Relaxed structures from a DFT study of W at the coincidence interface of Mo(110) with Ti-terminated TiN(111)

They can include metastable forms and reference structures, such as a clean host or a free molecule. Learned potentials proposed many of the starting structures, and made any amorphous part.

A periodic cell (Mo83N39Ti52W), relaxed in r2SCAN with the first 40 atoms held:
175
Lattice="7.2762 2.5725 0 -1.819 12.8626 0 1.4082 1.3979 23.1221" pbc="T T T"
N 3.259 3.461 18.85
N 6.189 3.461 18.849
N 0.016 13.747 18.849
N 1.681 6.017 18.855
N 4.643 6.024 18.851
N 7.595 6.029 18.851
N 3.031 8.578 18.867
N 5.992 8.583 18.862
N 7.358 11.148 18.868
N 1.496 11.155 18.86
N 4.421 11.15 18.865
N 2.935 13.741 18.851
N 5.852 13.734 18.855
Ti 1.846 2.611 20.042
Ti 4.768 2.605 20.049
Ti 3.209 5.189 20.025
Ti 6.176 5.189 20.032
Ti 1.546 7.737 20.031
Ti 4.521 7.745 20.024
Ti 7.502 7.755 20.022
Ti 2.92 10.304 20.05
Ti 5.861 10.306 20.041
Ti -0.001 10.304 20.053
Ti 1.472 12.885 20.053
Ti 4.369 12.88 20.054
Ti 5.852 15.462 20.052
Mo 3.229 3.897 22.427
Mo 5.931 3.897 22.409
Mo 2.426 6.517 22.389
Mo 5.132 6.501 22.402
Mo 7.82 6.482 22.423
Mo 1.534 9.121 22.399
Mo 4.26 9.118 22.399
Mo 6.982 9.105 22.392
Mo 0.562 11.66 22.371
Mo 3.323 11.675 22.378
Mo 6.073 11.687 22.39
Mo -0.437 14.193 22.389
Mo 2.311 14.204 22.375
Mo 5.072 14.217 22.37
Mo 0.952 1.243 1.495
Mo 0.055 3.822 1.524
Mo 2.774 3.82 1.517
Mo 5.499 3.818 1.506
Mo 1.893 6.395 1.509
Mo 4.614 6.395 1.521
Mo 0.979 8.974 1.472
Mo 3.712 8.971 1.481
Mo 6.444 8.969 1.493
Mo 0.05 11.543 1.467
Mo 2.784 11.546 1.465
Mo 5.519 11.548 1.467
Mo 1.864 14.107 1.484
Mo 4.594 14.111 1.474
Mo 1.876 2.534 3.723
Mo 4.601 2.536 3.718
Mo 0.967 5.11 3.724
Mo 3.698 5.108 3.727
Mo 6.427 5.107 3.728
Mo 0.059 7.683 3.709
Mo 2.785 7.684 3.714
Mo 5.513 7.684 3.719
Mo -0.85 10.255 3.697
Mo 1.88 10.255 3.699
Mo 4.608 10.256 3.703
Mo 0.962 12.828 3.705
Mo 3.694 12.828 3.699
Mo 5.508 15.4 3.713
Mo 0.966 8.971 5.934
Mo 3.697 8.971 5.938
Mo 6.426 8.969 5.944
Mo 0.058 11.545 5.939
Mo 2.784 11.546 5.934
Mo 5.512 11.545 5.932
Mo 4.61 14.116 5.945
Mo 0.971 1.252 5.958
Mo 0.054 3.824 5.959
Mo 2.783 3.824 5.962
Mo 5.513 3.825 5.965
Mo 1.877 6.396 5.951
Mo 4.603 6.397 5.954
Mo 1.882 14.114 5.951
Mo 0.042 7.686 8.146
Mo -0.838 10.26 8.148
Mo 1.883 10.26 8.138
Mo 4.601 10.258 8.136
Mo 1.885 2.537 8.195
Mo 4.616 2.538 8.19
Mo 0.95 5.107 8.184
W 3.687 5.106 8.193
Mo 6.425 5.106 8.195
Mo 2.766 7.687 8.161
Mo 5.493 7.681 8.176
Mo 0.981 12.837 8.171
Mo 3.712 12.835 8.16
Mo 5.529 15.407 8.182
Mo 1.02 1.27 10.41
Mo 2.766 3.813 10.412
Mo 5.531 3.831 10.412
Mo 1.81 6.356 10.382
Mo 4.539 6.366 10.394
Mo 7.286 6.373 10.402
Mo 6.36 8.937 10.386
Mo 0.923 8.966 10.391
Mo 3.637 8.953 10.393
Mo 0.127 11.582 10.364
Mo 2.818 11.574 10.357
Mo 5.502 11.556 10.374
Mo 1.956 14.143 10.401
Mo 4.692 14.152 10.383
Ti 1.81 2.598 12.729
Ti 4.706 2.593 12.73
Ti 0.349 5.178 12.734
Ti 3.277 5.178 12.73
Ti 6.187 5.174 12.729
Ti 4.678 7.749 12.745
Ti 1.423 12.874 12.736
Ti 4.359 12.868 12.746
Ti 5.786 15.451 12.73
Ti 1.71 7.744 12.753
Ti 0.043 10.293 12.755
Ti 3.022 10.297 12.76
Ti 6.007 10.306 12.76
N 3.258 1.736 13.932
N 1.778 4.327 13.919
N 4.699 4.321 13.923
N 7.616 4.314 13.928
N 0.229 6.902 13.914
N 3.183 6.905 13.912
N 6.125 6.904 13.915
N 1.576 9.461 13.928
N 4.541 9.468 13.921
N 0.01 12.02 13.933
N 2.946 12.022 13.932
N 5.894 12.027 13.931
N 4.359 14.594 13.933
Ti 3.224 3.462 15.129
Ti 6.15 3.457 15.128
Ti 1.704 6.044 15.133
Ti 4.641 6.042 15.131
Ti 7.573 6.039 15.13
Ti 0.14 8.605 15.139
Ti 3.091 8.611 15.138
Ti 6.038 8.615 15.136
Ti 1.515 11.169 15.133
Ti 4.464 11.173 15.137
Ti -0.019 13.742 15.127
Ti 2.912 13.739 15.127
Ti 5.848 13.739 15.129
N 1.793 2.598 16.385
N 4.721 2.596 16.389
N 3.199 5.169 16.383
N 6.137 5.17 16.383
N 1.631 7.74 16.391
N 4.582 7.741 16.387
N 7.531 7.741 16.384
N 0.067 10.311 16.399
N 3.009 10.312 16.398
N 5.957 10.312 16.396
N 1.478 12.884 16.395
N 4.408 12.883 16.398
N 5.827 15.457 16.392
Ti 1.749 4.311 17.648
Ti 3.123 6.873 17.642
Ti 6.075 6.879 17.644
Ti 1.563 9.437 17.649
Ti 4.503 9.437 17.647
Ti 7.449 9.44 17.644
Ti 4.694 4.313 17.652
Ti 7.633 4.314 17.655
Ti 0.048 12.02 17.653
Ti 2.975 12.016 17.652
Ti 5.904 12.012 17.651
Ti 1.47 14.602 17.656
Ti 4.398 14.598 17.655

A slab (Mo83N39Ti52W, net moment 8.1 μB), relaxed in r2SCAN with the first 40 atoms held:
175
Lattice="7.2762 2.5725 0 -1.819 12.8626 0 0 0 33.65" pbc="T T F"
N 1.835 0.884 12.577
N 0.319 3.456 12.578
N 3.259 3.461 12.578
N 6.189 3.461 12.577
N 1.681 6.017 12.583
N 4.643 6.024 12.578
N 0.082 8.575 12.595
N 3.031 8.578 12.595
N 5.992 8.583 12.59
N -1.424 11.161 12.583
N 1.496 11.155 12.588
N 4.421 11.15 12.592
N 2.935 13.741 12.579
Ti 1.846 2.611 13.77
Ti 4.768 2.605 13.777
Ti 0.226 5.182 13.75
Ti 3.209 5.189 13.752
Ti 6.176 5.189 13.76
Ti 1.546 7.737 13.759
Ti 4.521 7.745 13.751
Ti -0.001 10.304 13.781
Ti 2.92 10.304 13.777
Ti 5.861 10.306 13.769
Ti -1.424 12.889 13.78
Ti 1.472 12.885 13.781
Ti 4.369 12.88 13.781
Mo 1.382 1.33 16.116
Mo 5.931 3.897 16.137
Mo -0.294 6.532 16.12
Mo 2.426 6.517 16.117
Mo 5.132 6.501 16.129
Mo -1.203 9.114 16.118
Mo 1.534 9.121 16.127
Mo 4.26 9.118 16.127
Mo 0.562 11.66 16.099
Mo 3.323 11.675 16.106
Mo 2.311 14.204 16.103
Mo 5.072 14.217 16.098
Mo 0.544 3.909 16.151
Mo 3.229 3.897 16.155
Ti 1.795 2.604 6.5
Ti 4.732 2.603 6.501
Ti 0.252 5.179 6.499
Ti 3.193 5.178 6.5
Ti 6.132 5.177 6.5
Ti 1.647 7.751 6.5
Ti 4.588 7.751 6.5
Ti 0.105 10.322 6.502
Ti 3.043 10.323 6.502
Ti 5.983 10.323 6.502
Ti -1.427 12.893 6.501
Ti 1.509 12.893 6.502
Ti 4.445 12.894 6.502
N 0.342 1.745 7.635
N 3.278 1.745 7.637
N 1.742 4.318 7.634
N 4.68 4.318 7.634
N 0.196 6.888 7.636
N 3.137 6.89 7.635
N 6.078 6.891 7.634
N 1.591 9.459 7.639
N 4.531 9.46 7.637
N 0.055 12.032 7.64
N 2.992 12.032 7.64
N 5.929 12.031 7.64
N 4.395 14.606 7.639
Ti 1.824 0.884 8.855
Ti 0.289 3.459 8.851
Ti 3.228 3.459 8.852
Ti 6.165 3.458 8.854
Ti 1.683 6.029 8.852
Ti 4.625 6.031 8.851
Ti 0.136 8.598 8.857
Ti 3.076 8.599 8.855
Ti 6.017 8.601 8.854
Ti -1.401 11.171 8.857
Ti 1.536 11.17 8.857
Ti 4.473 11.169 8.858
Ti 2.94 13.745 8.857
N 1.789 2.6 10.114
N 4.723 2.6 10.116
N 0.242 5.168 10.114
N 3.186 5.169 10.113
N 6.127 5.171 10.113
N 1.625 7.738 10.118
N 4.571 7.739 10.115
N 0.08 10.311 10.122
N 3.017 10.31 10.122
N 5.958 10.31 10.121
N -1.441 12.889 10.118
N 1.49 12.887 10.12
N 4.422 12.885 10.121
Ti 0.354 1.742 11.386
Ti 3.289 1.742 11.386
Ti 1.744 4.31 11.38
Ti 4.69 4.313 11.383
Ti 0.168 6.869 11.377
Ti 3.118 6.873 11.375
Ti 6.07 6.878 11.377
Ti 1.562 9.44 11.381
Ti 4.5 9.439 11.379
Ti 0.05 12.024 11.383
Ti 2.976 12.02 11.382
Ti 5.905 12.016 11.381
Ti 4.4 14.601 11.385
Mo 2.362 2.641 18.341
Mo 5.093 2.641 18.331
Mo 0.579 7.797 18.343
Mo -0.345 10.374 18.318
Mo 2.39 10.373 18.323
Mo 5.124 10.371 18.331
Mo -1.271 12.935 18.322
Mo 1.461 12.94 18.316
Mo 4.195 12.944 18.316
Mo -0.367 2.645 18.351
Mo 1.465 5.224 18.371
Mo 4.185 5.221 18.363
Mo 3.304 7.796 18.357
Mo 6.024 7.797 18.369
Mo 1.463 1.359 20.559
Mo 0.561 3.932 20.572
Mo 3.288 3.931 20.568
Mo 6.012 3.931 20.564
Mo -0.351 6.513 20.57
Mo 2.378 6.51 20.572
Mo 5.109 6.507 20.573
Mo -1.256 9.083 20.556
Mo 1.471 9.085 20.561
Mo 4.197 9.086 20.566
Mo 0.561 11.652 20.552
Mo 3.291 11.654 20.554
Mo 2.374 14.222 20.556
Mo 5.105 14.223 20.552
Mo -0.349 2.649 22.802
Mo 2.38 2.649 22.798
Mo 5.109 2.648 22.794
Mo 1.47 5.224 22.801
Mo 4.198 5.222 22.803
Mo 0.56 7.796 22.799
Mo 3.289 7.796 22.8
Mo 6.017 7.795 22.801
Mo -0.351 10.365 22.79
Mo 2.379 10.368 22.793
Mo 5.107 10.368 22.796
Mo -1.259 12.936 22.792
Mo 1.469 12.938 22.793
Mo 4.197 12.939 22.792
W 1.471 1.361 25.033
Mo 0.561 3.935 25.04
Mo 3.289 3.933 25.041
Mo 6.018 3.932 25.037
Mo -0.353 6.51 25.04
Mo 2.378 6.508 25.041
Mo 5.105 6.508 25.042
Mo -1.26 9.084 25.035
Mo 1.469 9.083 25.037
Mo 4.196 9.083 25.04
Mo 0.56 11.653 25.033
Mo 3.29 11.655 25.034
Mo 2.381 14.226 25.034
Mo 5.109 14.226 25.034
Mo -0.342 2.646 27.16
Mo 5.111 2.648 27.163
Mo 2.384 2.651 27.171
Mo 1.47 5.225 27.165
Mo 4.201 5.224 27.164
Mo 0.557 7.796 27.162
Mo 3.286 7.795 27.165
Mo 6.016 7.796 27.164
Mo -0.351 10.366 27.163
Mo 2.376 10.368 27.162
Mo 5.104 10.368 27.163
Mo -1.258 12.937 27.17
Mo 1.466 12.942 27.158
Mo 4.197 12.938 27.161

A slab (Mo83N39Ti52W, net moment 8.1 μB), relaxed in r2SCAN with the first 40 atoms held:
175
Lattice="7.2762 2.5725 0 -1.819 12.8626 0 0 0 33.65" pbc="T T F"
N 1.835 0.884 12.577
N 0.319 3.456 12.578
N 3.259 3.461 12.578
N 6.189 3.461 12.577
N 1.681 6.017 12.583
N 4.643 6.024 12.578
N 0.082 8.575 12.595
N 3.031 8.578 12.595
N 5.992 8.583 12.59
N -1.424 11.161 12.583
N 1.496 11.155 12.588
N 4.421 11.15 12.592
N 2.935 13.741 12.579
Ti 1.846 2.611 13.77
Ti 4.768 2.605 13.777
Ti 0.226 5.182 13.75
Ti 3.209 5.189 13.752
Ti 6.176 5.189 13.76
Ti 1.546 7.737 13.759
Ti 4.521 7.745 13.751
Ti -0.001 10.304 13.781
Ti 2.92 10.304 13.777
Ti 5.861 10.306 13.769
Ti -1.424 12.889 13.78
Ti 1.472 12.885 13.781
Ti 4.369 12.88 13.781
Mo 1.382 1.33 16.116
Mo 5.931 3.897 16.137
Mo -0.294 6.532 16.12
Mo 2.426 6.517 16.117
Mo 5.132 6.501 16.129
Mo -1.203 9.114 16.118
Mo 1.534 9.121 16.127
Mo 4.26 9.118 16.127
Mo 0.562 11.66 16.099
Mo 3.323 11.675 16.106
Mo 2.311 14.204 16.103
Mo 5.072 14.217 16.098
Mo 0.544 3.909 16.151
Mo 3.229 3.897 16.155
Ti 1.795 2.604 6.5
Ti 4.732 2.603 6.501
Ti 0.252 5.179 6.499
Ti 3.193 5.178 6.499
Ti 6.132 5.177 6.5
Ti 1.647 7.751 6.5
Ti 4.588 7.751 6.499
Ti 0.105 10.322 6.502
Ti 3.043 10.323 6.502
Ti 5.983 10.323 6.501
Ti -1.427 12.893 6.501
Ti 1.509 12.894 6.502
Ti 4.445 12.894 6.502
N 0.342 1.745 7.635
N 3.278 1.745 7.637
N 1.742 4.319 7.634
N 4.68 4.318 7.634
N 0.196 6.888 7.636
N 3.137 6.89 7.635
N 6.077 6.891 7.634
N 1.591 9.459 7.639
N 4.531 9.46 7.637
N 0.055 12.033 7.64
N 2.991 12.032 7.64
N 5.929 12.031 7.64
N 4.395 14.606 7.638
Ti 1.824 0.884 8.855
Ti 0.289 3.459 8.851
Ti 3.228 3.459 8.852
Ti 6.165 3.458 8.854
Ti 1.683 6.03 8.852
Ti 4.625 6.031 8.851
Ti 0.136 8.598 8.857
Ti 3.076 8.599 8.855
Ti 6.017 8.601 8.854
Ti -1.401 11.171 8.857
Ti 1.536 11.17 8.857
Ti 4.473 11.169 8.858
Ti 2.94 13.745 8.856
N 1.789 2.6 10.114
N 4.723 2.6 10.116
N 0.242 5.168 10.114
N 3.186 5.169 10.113
N 6.127 5.171 10.113
N 1.625 7.738 10.118
N 4.571 7.739 10.115
N 0.079 10.311 10.122
N 3.017 10.31 10.122
N 5.958 10.31 10.121
N -1.441 12.889 10.118
N 1.49 12.887 10.12
N 4.422 12.885 10.121
Ti 0.354 1.742 11.386
Ti 3.289 1.742 11.386
Ti 1.744 4.31 11.38
Ti 4.69 4.313 11.383
Ti 0.168 6.869 11.377
Ti 3.118 6.873 11.375
Ti 6.07 6.878 11.376
Ti 1.562 9.44 11.381
Ti 4.5 9.439 11.379
Ti 0.05 12.024 11.383
Ti 2.976 12.02 11.382
Ti 5.905 12.016 11.381
Ti 4.4 14.601 11.385
Mo 2.362 2.641 18.342
Mo 5.093 2.641 18.331
Mo 0.579 7.797 18.343
Mo -0.346 10.374 18.318
Mo 2.39 10.373 18.323
Mo 5.124 10.371 18.331
Mo -1.271 12.935 18.321
Mo 1.461 12.94 18.316
Mo 4.195 12.944 18.316
Mo -0.367 2.645 18.351
Mo 1.465 5.223 18.371
Mo 4.184 5.221 18.363
Mo 3.304 7.796 18.357
Mo 6.023 7.797 18.369
Mo 1.462 1.36 20.56
Mo 0.561 3.932 20.573
Mo 3.287 3.93 20.57
Mo 6.012 3.931 20.565
Mo -0.351 6.512 20.569
Mo 2.378 6.51 20.572
Mo 5.108 6.506 20.573
Mo -1.256 9.084 20.556
Mo 1.471 9.085 20.56
Mo 4.197 9.085 20.565
Mo 0.56 11.653 20.552
Mo 3.292 11.655 20.553
Mo 2.373 14.223 20.556
Mo 5.105 14.224 20.553
Mo -0.35 2.649 22.803
Mo 2.379 2.649 22.8
Mo 5.108 2.648 22.797
Mo 1.469 5.223 22.802
Mo 4.198 5.222 22.803
Mo 0.559 7.796 22.797
Mo 3.289 7.796 22.798
Mo 6.017 7.796 22.801
Mo -0.352 10.368 22.79
Mo 2.378 10.368 22.788
Mo 5.108 10.368 22.794
Mo -1.259 12.938 22.795
Mo 1.468 12.939 22.791
Mo 4.197 12.94 22.79
Mo 1.471 1.362 25.037
Mo 0.561 3.935 25.041
Mo 3.29 3.934 25.04
Mo 6.019 3.933 25.038
Mo -0.352 6.509 25.04
Mo 2.379 6.509 25.041
Mo 5.107 6.507 25.042
Mo -1.261 9.083 25.036
Mo 1.466 9.083 25.029
Mo 4.198 9.083 25.038
Mo 0.557 11.655 25.032
Mo 3.288 11.656 25.027
Mo 2.379 14.224 25.035
Mo 5.108 14.226 25.033
W 2.375 10.368 27.145
Mo -0.346 2.65 27.163
Mo 5.11 2.646 27.163
Mo 2.381 2.651 27.162
Mo 1.471 5.226 27.163
Mo 4.202 5.221 27.162
Mo 0.565 7.807 27.166
Mo 3.288 7.804 27.168
Mo 6.023 7.798 27.163
Mo -0.35 10.371 27.169
Mo 5.101 10.365 27.17
Mo -1.264 12.937 27.161
Mo 1.467 12.932 27.167
Mo 4.187 12.928 27.165

A slab (Mo84N39Ti52W, net moment 4.4 μB), relaxed in r2SCAN with the first 40 atoms held:
176
Lattice="7.2762 2.5725 0 -1.819 12.8626 0 0 0 33.65" pbc="T T F"
N 1.835 0.884 12.577
N 0.319 3.456 12.578
N 3.259 3.461 12.578
N 6.189 3.461 12.577
N 1.681 6.017 12.583
N 4.643 6.024 12.578
N 0.082 8.575 12.595
N 3.031 8.578 12.595
N 5.992 8.583 12.59
N -1.424 11.161 12.583
N 1.496 11.155 12.588
N 4.421 11.15 12.592
N 2.935 13.741 12.579
Ti 1.846 2.611 13.77
Ti 4.768 2.605 13.777
Ti 0.226 5.182 13.75
Ti 3.209 5.189 13.752
Ti 6.176 5.189 13.76
Ti 1.546 7.737 13.759
Ti 4.521 7.745 13.751
Ti -0.001 10.304 13.781
Ti 2.92 10.304 13.777
Ti 5.861 10.306 13.769
Ti -1.424 12.889 13.78
Ti 1.472 12.885 13.781
Ti 4.369 12.88 13.781
Mo 1.382 1.33 16.116
Mo 5.931 3.897 16.137
Mo -0.294 6.532 16.12
Mo 2.426 6.517 16.117
Mo 5.132 6.501 16.129
Mo -1.203 9.114 16.118
Mo 1.534 9.121 16.127
Mo 4.26 9.118 16.127
Mo 0.562 11.66 16.099
Mo 3.323 11.675 16.106
Mo 2.311 14.204 16.103
Mo 5.072 14.217 16.098
Mo 0.544 3.909 16.151
Mo 3.229 3.897 16.155
W 1.725 11.258 4.605
Ti 1.8 2.597 6.497
Ti 4.731 2.595 6.495
Ti 0.261 5.183 6.49
Ti 3.187 5.189 6.495
Ti 6.137 5.171 6.488
Ti 1.642 7.781 6.474
Ti 4.581 7.756 6.495
Ti 5.975 10.332 6.499
Ti 0.156 10.354 6.485
Ti 2.989 10.361 6.519
Ti 1.516 12.829 6.512
Ti -1.409 12.869 6.481
Ti 4.411 12.866 6.467
N 0.345 1.736 7.62
N 3.28 1.769 7.635
N 1.744 4.318 7.627
N 4.681 4.317 7.621
N 0.196 6.894 7.617
N 3.132 6.896 7.624
N 6.08 6.89 7.619
N 4.556 9.448 7.635
N 5.907 12.027 7.618
N 4.397 14.596 7.613
N 1.581 9.461 7.676
N 0.05 12.023 7.675
N 2.991 12.032 7.701
Ti 0.292 3.455 8.843
Ti 3.23 3.472 8.85
Ti 6.168 3.455 8.84
Ti 1.683 6.037 8.844
Ti 4.63 6.034 8.843
Ti 0.121 8.592 8.85
Ti 6.029 8.593 8.848
Ti -1.419 11.156 8.846
Ti 1.825 0.894 8.854
Ti 3.085 8.593 8.857
Ti 1.527 11.167 8.922
Ti 4.48 11.155 8.864
Ti 2.94 13.762 8.857
N 1.789 2.603 10.11
N 4.725 2.606 10.114
N 0.247 5.166 10.111
N 3.187 5.174 10.11
N 6.129 5.17 10.107
N 1.624 7.74 10.114
N 4.575 7.737 10.112
N 0.069 10.306 10.129
N 3.02 10.304 10.134
N 5.959 10.304 10.122
N -1.44 12.886 10.111
N 1.489 12.895 10.129
N 4.417 12.883 10.121
Ti 0.353 1.743 11.383
Ti 3.288 1.739 11.383
Ti 1.743 4.31 11.377
Ti 4.69 4.313 11.38
Ti 0.169 6.867 11.375
Ti 3.119 6.87 11.373
Ti 6.071 6.878 11.374
Ti 1.563 9.436 11.381
Ti 4.498 9.439 11.377
Ti 0.047 12.025 11.385
Ti 2.978 12.021 11.384
Ti 5.91 12.019 11.377
Ti 4.4 14.603 11.383
Mo 2.362 2.641 18.342
Mo 5.093 2.641 18.331
Mo 0.579 7.797 18.343
Mo -0.346 10.374 18.319
Mo 2.39 10.373 18.323
Mo 5.124 10.371 18.331
Mo -1.272 12.935 18.322
Mo 1.461 12.939 18.317
Mo 4.195 12.944 18.316
Mo -0.368 2.644 18.351
Mo 1.465 5.224 18.371
Mo 4.184 5.221 18.363
Mo 3.304 7.796 18.357
Mo 6.023 7.797 18.369
Mo 1.462 1.359 20.56
Mo 0.561 3.931 20.572
Mo 3.287 3.93 20.57
Mo 6.012 3.93 20.565
Mo -0.352 6.512 20.569
Mo 2.378 6.51 20.572
Mo 5.108 6.506 20.573
Mo -1.256 9.083 20.556
Mo 1.471 9.085 20.561
Mo 4.197 9.085 20.565
Mo 0.56 11.652 20.552
Mo 3.291 11.654 20.553
Mo 2.373 14.222 20.556
Mo 5.105 14.223 20.553
Mo -0.35 2.649 22.802
Mo 2.379 2.648 22.799
Mo 5.108 2.647 22.796
Mo 1.469 5.222 22.801
Mo 4.198 5.222 22.802
Mo 0.559 7.796 22.798
Mo 3.288 7.795 22.799
Mo 6.017 7.795 22.8
Mo -0.351 10.367 22.791
Mo 2.378 10.368 22.793
Mo 5.106 10.368 22.796
Mo -1.259 12.937 22.794
Mo 1.469 12.938 22.792
Mo 4.197 12.939 22.791
Mo 1.47 1.361 25.036
Mo 0.56 3.934 25.041
Mo 3.29 3.933 25.039
Mo 6.018 3.933 25.038
Mo -0.352 6.509 25.04
Mo 2.377 6.508 25.041
Mo 5.107 6.507 25.041
Mo -1.261 9.083 25.035
Mo 1.467 9.083 25.037
Mo 4.195 9.083 25.038
Mo 0.559 11.654 25.033
Mo 3.287 11.655 25.033
Mo 2.379 14.224 25.034
Mo 5.107 14.225 25.033
Mo -0.346 2.649 27.163
Mo 2.382 2.648 27.163
Mo 5.11 2.648 27.162
Mo 1.471 5.223 27.163
Mo 4.2 5.222 27.163
Mo 0.556 7.795 27.162
Mo 3.286 7.795 27.163
Mo 6.016 7.795 27.163
Mo -0.353 10.367 27.161
Mo 2.375 10.368 27.161
Mo 5.103 10.368 27.162
Mo -1.258 12.938 27.162
Mo 1.469 12.938 27.161
Mo 4.196 12.939 27.161

A slab (Mo84N39Ti52W, net moment 4.4 μB), relaxed in r2SCAN with the first 40 atoms held:
176
Lattice="7.2762 2.5725 0 -1.819 12.8626 0 0 0 33.65" pbc="T T F"
N 1.835 0.884 12.577
N 0.319 3.456 12.578
N 3.259 3.461 12.578
N 6.189 3.461 12.577
N 1.681 6.017 12.583
N 4.643 6.024 12.578
N 0.082 8.575 12.595
N 3.031 8.578 12.595
N 5.992 8.583 12.59
N -1.424 11.161 12.583
N 1.496 11.155 12.588
N 4.421 11.15 12.592
N 2.935 13.741 12.579
Ti 1.846 2.611 13.77
Ti 4.768 2.605 13.777
Ti 0.226 5.182 13.75
Ti 3.209 5.189 13.752
Ti 6.176 5.189 13.76
Ti 1.546 7.737 13.759
Ti 4.521 7.745 13.751
Ti -0.001 10.304 13.781
Ti 2.92 10.304 13.777
Ti 5.861 10.306 13.769
Ti -1.424 12.889 13.78
Ti 1.472 12.885 13.781
Ti 4.369 12.88 13.781
Mo 1.382 1.33 16.116
Mo 5.931 3.897 16.137
Mo -0.294 6.532 16.12
Mo 2.426 6.517 16.117
Mo 5.132 6.501 16.129
Mo -1.203 9.114 16.118
Mo 1.534 9.121 16.127
Mo 4.26 9.118 16.127
Mo 0.562 11.66 16.099
Mo 3.323 11.675 16.106
Mo 2.311 14.204 16.103
Mo 5.072 14.217 16.098
Mo 0.544 3.909 16.151
Mo 3.229 3.897 16.155
W 4.65 11.265 4.606
Ti 1.799 2.597 6.489
Ti 4.737 2.596 6.497
Ti 0.245 5.183 6.494
Ti 3.202 5.182 6.49
Ti 6.126 5.188 6.495
Ti 1.639 7.76 6.498
Ti 4.583 7.78 6.474
Ti 0.072 10.294 6.467
Ti 3.094 10.354 6.485
Ti 5.926 10.361 6.516
Ti 4.452 12.829 6.513
Ti -1.428 12.884 6.495
Ti 1.527 12.869 6.481
N 0.342 1.744 7.622
N 3.281 1.735 7.621
N 1.743 4.318 7.619
N 4.683 4.318 7.627
N 0.22 6.877 7.634
N 3.137 6.895 7.616
N 6.073 6.897 7.623
N 1.569 9.454 7.617
N 0.057 12.023 7.614
N 4.397 14.631 7.637
N 4.521 9.462 7.674
N 2.986 12.022 7.676
N 5.928 12.031 7.7
Ti 1.827 0.881 8.842
Ti 0.294 3.462 8.843
Ti 3.231 3.455 8.844
Ti 1.694 6.022 8.847
Ti 4.625 6.039 8.844
Ti 3.061 8.593 8.848
Ti 1.517 11.155 8.846
Ti 6.167 3.472 8.851
Ti 0.142 8.583 8.863
Ti 6.026 8.595 8.855
Ti -1.401 11.187 8.858
Ti 4.465 11.167 8.923
Ti 2.941 13.755 8.855
N 1.79 2.599 10.108
N 4.723 2.603 10.112
N 0.246 5.165 10.11
N 3.191 5.167 10.11
N 6.128 5.176 10.11
N 1.626 7.732 10.119
N 4.57 7.741 10.111
N 0.075 10.308 10.122
N 3.006 10.305 10.128
N 5.961 10.304 10.133
N -1.439 12.895 10.116
N 1.491 12.884 10.113
N 4.42 12.893 10.13
Ti 0.354 1.742 11.383
Ti 3.288 1.742 11.383
Ti 1.745 4.31 11.378
Ti 4.689 4.313 11.38
Ti 0.167 6.869 11.375
Ti 3.118 6.872 11.374
Ti 6.071 6.874 11.374
Ti 1.566 9.444 11.377
Ti 4.501 9.435 11.38
Ti 0.051 12.026 11.382
Ti 2.973 12.022 11.384
Ti 5.907 12.017 11.383
Ti 4.399 14.597 11.381
Mo 2.362 2.641 18.341
Mo 5.093 2.641 18.331
Mo 0.579 7.797 18.343
Mo -0.346 10.374 18.319
Mo 2.39 10.373 18.323
Mo 5.124 10.371 18.331
Mo -1.272 12.935 18.322
Mo 1.461 12.94 18.317
Mo 4.195 12.944 18.316
Mo -0.367 2.645 18.352
Mo 1.465 5.224 18.371
Mo 4.184 5.221 18.363
Mo 3.304 7.796 18.357
Mo 6.023 7.797 18.369
Mo 1.462 1.359 20.56
Mo 0.561 3.931 20.572
Mo 3.287 3.93 20.569
Mo 6.012 3.93 20.565
Mo -0.352 6.513 20.569
Mo 2.378 6.51 20.572
Mo 5.108 6.507 20.573
Mo -1.256 9.083 20.556
Mo 1.471 9.085 20.561
Mo 4.197 9.086 20.565
Mo 0.56 11.652 20.552
Mo 3.291 11.654 20.553
Mo 2.373 14.223 20.556
Mo 5.105 14.224 20.553
Mo -0.35 2.649 22.802
Mo 2.379 2.648 22.799
Mo 5.108 2.648 22.796
Mo 1.469 5.223 22.801
Mo 4.198 5.222 22.802
Mo 0.559 7.796 22.798
Mo 3.288 7.796 22.799
Mo 6.017 7.796 22.8
Mo -0.351 10.367 22.791
Mo 2.378 10.368 22.793
Mo 5.106 10.368 22.796
Mo -1.259 12.938 22.794
Mo 1.468 12.938 22.792
Mo 4.197 12.939 22.791
Mo 1.47 1.361 25.036
Mo 0.56 3.934 25.041
Mo 3.29 3.934 25.039
Mo 6.018 3.933 25.038
Mo -0.352 6.51 25.04
Mo 2.377 6.509 25.041
Mo 5.107 6.508 25.041
Mo -1.261 9.083 25.035
Mo 1.467 9.084 25.036
Mo 4.195 9.083 25.038
Mo 0.559 11.654 25.032
Mo 3.287 11.655 25.033
Mo 2.379 14.225 25.034
Mo 5.107 14.226 25.033
Mo -0.346 2.65 27.163
Mo 2.382 2.649 27.163
Mo 5.11 2.649 27.162
Mo 1.47 5.223 27.163
Mo 4.2 5.223 27.163
Mo 0.556 7.796 27.162
Mo 3.286 7.796 27.163
Mo 6.016 7.796 27.163
Mo -0.353 10.368 27.161
Mo 2.375 10.368 27.161
Mo 5.103 10.368 27.162
Mo -1.258 12.939 27.161
Mo 1.469 12.939 27.161
Mo 4.196 12.939 27.161
